Relaxed surfaces of Al12Si (Im-3)

Miller indices refer to the conventional cell with roughly a = 7.6 Å. A slab's termination, or an adsorbate's site, needn't be the most stable one. Unless it was free, the lattice is the bulk crystal's, which may come from another functional.

A (310) slab (48 Al and 4 Si atoms), relaxed in RPBE:
52
Lattice="7.6735 0 0 -3.8367 12.1328 0 0 0 22.4061" pbc="T T F"
Al -0.003 0.338 7.099
Al -1.439 8.334 7.172
Al 1.427 8.331 7.174
Al 3.824 4.135 7.305
Al 2.438 1.666 7.434
Al 5.215 1.653 7.424
Si 3.838 9.748 7.575
Al -1.448 5.563 7.736
Al 1.431 5.566 7.747
Al -0.008 3.093 7.864
Al -1.448 11.071 7.938
Al 1.439 11.056 7.946
Al 3.829 7.049 8.099
Al -0.005 7.535 9.452
Al 2.374 3.48 9.585
Al 5.294 3.474 9.571
Al 3.837 11.472 9.703
Al -2.401 8.948 9.837
Al 2.392 8.946 9.831
Al 5.275 0.728 10.148
Si -0.015 4.861 10.065
Al 2.391 0.729 10.154
Al -0.013 10.321 10.283
Al 2.401 6.214 10.434
Al 5.263 6.223 10.424
Al -0.005 2.147 10.564
Al 3.842 2.707 11.842
Al -2.401 10.772 11.972
Al 2.41 10.763 11.982
Al 0.013 6.665 12.123
Al 1.446 4.124 12.253
Al 6.235 4.125 12.258
Si 0.015 12.125 12.341
Al -2.392 8.04 12.575
Al 2.401 8.038 12.569
Al 3.837 5.514 12.703
Al 1.462 1.374 12.821
Al 6.216 1.379 12.835
Al 0.005 9.451 12.954
Al 3.845 9.937 14.307
Al 3.844 1.76 14.542
Al -1.439 5.93 14.46
Al 1.448 5.915 14.469
Al -1.431 11.42 14.659
Al 1.448 11.423 14.67
Si 3.836 7.238 14.831
Al 1.399 3.187 14.973
Al 6.295 3.2 14.982
Al 0.013 0.718 15.101
Al -1.427 8.655 15.232
Al 1.439 8.652 15.234
Al 3.839 4.515 15.307

A (310) slab with O added as an adsorbate (48 Al, 1 O and 4 Si atoms), relaxed in RPBE with the first 26 atoms held:
53
Lattice="7.6735 0 0 -3.8367 12.1328 0 0 0 22.4061" pbc="T T F"
Al -0.003 0.338 5.849
Al -1.439 8.334 5.922
Al 1.427 8.331 5.924
Al 3.824 4.135 6.055
Al 2.438 1.666 6.184
Al 5.215 1.653 6.174
Si 3.838 9.748 6.325
Al -1.448 5.563 6.486
Al 1.431 5.566 6.497
Al -0.008 3.093 6.614
Al -1.448 11.071 6.688
Al 1.439 11.056 6.696
Al 3.829 7.049 6.849
Al -0.005 7.535 8.202
Al 2.374 3.48 8.335
Al 5.294 3.474 8.321
Al 3.837 11.472 8.453
Al -2.401 8.948 8.587
Al 2.392 8.946 8.581
Si -0.015 4.861 8.815
Al 2.391 0.729 8.904
Al 5.275 0.728 8.898
Al -0.013 10.321 9.033
Al 2.401 6.214 9.184
Al 5.263 6.223 9.174
Al -0.005 2.147 9.314
Al 3.843 2.28 10.795
Al 4.022 8.018 10.852
Al -0.77 8.411 10.91
Al 1.476 4.076 10.986
Al -3.148 10.755 10.995
Al 1.728 9.735 11.186
Al 4.134 5.04 11.32
Si -0.6 11.783 11.302
Al 6.081 0.315 11.422
Al -0.771 5.716 11.356
Al 1.148 1.35 11.617
Al 6.423 3.04 11.587
Al 1.738 6.864 11.762
Al -2.108 7.34 13.229
Al -1.627 10.108 13.213
Al 2.958 3.338 13.333
Al 3.351 9.063 13.387
Al 0.51 8.393 13.641
Si 3.343 5.916 13.714
Al 1.179 11.022 13.662
Al 3.874 11.864 13.681
Al 5.679 4.56 13.833
Al 0.723 5.252 13.75
Al 2.617 0.681 13.933
Al 5.397 1.765 13.865
Al 0.353 2.488 14.078
O 4.345 0.389 14.563

A (310) slab with O added as an adsorbate (48 Al, 1 O and 4 Si atoms), relaxed in RPBE with the first 26 atoms held:
53
Lattice="7.6735 0 0 -3.8367 12.1328 0 0 0 22.4061" pbc="T T F"
Al -0.003 0.338 5.849
Al -1.439 8.334 5.922
Al 1.427 8.331 5.924
Al 3.824 4.135 6.055
Al 2.438 1.666 6.184
Al 5.215 1.653 6.174
Si 3.838 9.748 6.325
Al -1.448 5.563 6.486
Al 1.431 5.566 6.497
Al -0.008 3.093 6.614
Al -1.448 11.071 6.688
Al 1.439 11.056 6.696
Al 3.829 7.049 6.849
Al -0.005 7.535 8.202
Al 2.374 3.48 8.335
Al 5.294 3.474 8.321
Al 3.837 11.472 8.453
Al -2.401 8.948 8.587
Al 2.392 8.946 8.581
Si -0.015 4.861 8.815
Al 2.391 0.729 8.904
Al 5.275 0.728 8.898
Al -0.013 10.321 9.033
Al 2.401 6.214 9.184
Al 5.263 6.223 9.174
Al -0.005 2.147 9.314
Al 3.866 2.715 10.606
Al -2.4 10.756 10.746
Al 2.41 10.794 10.742
Al 0.052 6.684 10.894
Al 1.464 4.138 11.013
Al 6.245 4.157 11.031
Si -0.032 12.128 11.046
Al 2.463 8.052 11.329
Al -2.354 8.02 11.363
Al 3.865 5.554 11.51
Al 1.468 1.387 11.585
Al 6.238 1.41 11.607
Al 0.036 9.475 11.722
Al 3.893 9.936 13.049
Al 1.537 5.943 13.261
Al -1.346 5.959 13.275
Al 3.945 1.88 13.395
Al 1.557 11.413 13.444
Al -1.411 11.42 13.451
Al 1.503 3.21 13.73
Al 6.392 3.254 13.749
Si 3.967 7.29 13.675
Al 0.062 0.753 13.852
Al 1.518 8.647 13.997
Al -1.381 8.668 14.034
Al 3.947 4.591 14.149
O 3.916 0.177 14.177

A (310) slab (48 Al and 4 Si atoms), relaxed in RPBE with the first 26 atoms held:
52
Lattice="7.6735 0 0 -3.8367 12.1328 0 0 0 22.4061" pbc="T T F"
Al -0.003 0.338 5.849
Al -1.439 8.334 5.922
Al 1.427 8.331 5.924
Al 3.824 4.135 6.055
Al 2.438 1.666 6.184
Al 5.215 1.653 6.174
Si 3.838 9.748 6.325
Al -1.448 5.563 6.486
Al 1.431 5.566 6.497
Al -0.008 3.093 6.614
Al -1.448 11.071 6.688
Al 1.439 11.056 6.696
Al 3.829 7.049 6.849
Al -0.005 7.535 8.202
Al 2.374 3.48 8.335
Al 5.294 3.474 8.321
Al 3.837 11.472 8.453
Al -2.401 8.948 8.587
Al 2.392 8.946 8.581
Si -0.015 4.861 8.815
Al 2.391 0.729 8.904
Al 5.275 0.728 8.898
Al -0.013 10.321 9.033
Al 2.401 6.214 9.184
Al 5.263 6.223 9.174
Al -0.005 2.147 9.314
Al 3.817 2.299 10.788
Al 4.068 8.017 10.912
Al -0.772 8.529 10.988
Al -3.027 10.74 11.002
Al 1.43 4.09 11.057
Al 1.784 9.783 11.185
Al 4.086 5.066 11.293
Si -0.51 11.755 11.308
Al 6.204 0.358 11.378
Al -0.796 5.805 11.357
Al 6.388 3.119 11.496
Al 1.201 1.336 11.589
Al 1.69 6.942 11.703
Al -2.028 7.442 13.327
Al 3.011 3.483 13.417
Al 3.411 9.206 13.408
Al -1.547 10.219 13.365
Al 1.17 11.166 13.613
Al 5.689 4.652 13.743
Si 3.371 6.108 13.653
Al 0.625 8.469 13.72
Al 5.403 1.805 13.753
Al -3.778 12.041 13.766
Al 2.739 0.793 13.867
Al 0.378 2.728 13.9
Al 0.668 5.605 13.888
